Relaxed structures: Ni3Sn2 with Cu on 1 of 12 Ni sites and Zn on 1 of 8 Sn sites

The cell and atoms relaxed within their starting symmetry. The learned potential PET-MAD chose the sites of any additives.

The crystal (CuNi11Sn7Zn), relaxed in r2SCAN:
20
Lattice="5.135 0.0104 -0.006 0.0143 7.0608 -0.0091 -0.0095 -0.0104 8.099" pbc="T T T"
Zn 1.343 6.601 0.794
Cu 0.062 1.851 1.012
Ni 2.562 1.862 1.004
Ni 1.266 4.222 1.017
Sn 3.833 4.32 1.102
Sn 3.823 0.634 2.89
Ni 1.256 0.639 2.951
Ni 0.031 5.386 3.041
Ni 2.526 5.401 3.037
Sn 1.316 3.104 3.263
Sn 3.863 3.96 4.838
Ni 2.597 1.661 5.038
Ni 5.112 1.673 5.026
Ni 3.853 6.413 5.072
Sn 1.283 6.407 5.194
Sn 1.311 2.848 6.94
Ni 3.883 2.845 7.087
Ni 2.565 5.185 7.088
Ni 5.129 5.221 7.098
Sn 3.783 0.377 7.344
